Orthorhombic Ba2PN3 from first principles

The starting structure is a guess, made by putting other elements into another crystal's structure, and relaxing or resizing it with learned potentials.

Method
The geometry is from r2SCAN (VASP, 520 eV cutoff) under symmetry constraints. Single-point runs followed with the hybrid HSE06 (Quantum ESPRESSO). Values from PBEsol (Quantum ESPRESSO) follow a separate relaxation.

Computing times, on virtual CPUs of a shared Intel Xeon server
Method | k-points | One run
r2SCAN (VASP) | 5×5×5 | not given
r2SCAN (GPAW) | 5×5×5 | not given
PBEsol (Quantum ESPRESSO) | 5×5×5 | 2.4 min on 6 CPUs
SCAN (VASP) | 5×5×5 | not given
TASK (VASP) | 5×5×5 | not given
HSE06 (Quantum ESPRESSO) | 3×3×3 | 11 min on 16 CPUs
One run is the wall time to compute the 12-atom cell from scratch, at fixed geometry with those k-points, plus any analysis of its bands, orbitals and charges, which differs between methods.

The HSE06 k-mesh misses a band edge, which was reached by a step of 0.22 eV along the r2SCAN bands. The formation energy's elemental references include orthorhombic P.

Structure
{"space_group": "Cmcm (No. 63)", "abc_angstrom": [12.137, 6.185, 5.498], "angles": [90, 90, 90], "sites": [["N", "4a", 0, 0, 0], ["N", "8g", 0.1163, 0.2948, 0.25], ["P", "4c", 0, 0.1666, 0.25], ["Ba", "8g", 0.3508, 0.2326, 0.25]]}

Ba has 6 N at 2.74 to 2.87 Å; P has 4 N at 1.62 to 1.72 Å.

Properties
Property | r2SCAN | HSE06 | PBEsol
Band gap (eV) | 1.86 | 2.55 | 1.57
Formation energy (eV/atom) | −1.066 | n/a | −0.971
Volume per atom (Å³) | 17.20 | n/a | 16.98
Harmonic-mean electron mass (m_e) | 0.562 | n/a | 0.540
Harmonic-mean hole mass (m_e) | 1.13 | n/a | 1.05

In r2SCAN the gap is indirect; the valence edge is mainly N p; the conduction edge is mainly Ba d. In GPAW, r2SCAN gives a formation energy of −0.945 eV/atom, a harmonic-mean electron mass of 0.621 m_e and a harmonic-mean hole mass of 1.03 m_e.

Stability
At 0 K, the machine-learned potential PET-OMat-S finds no imaginary vibration at the zone centre.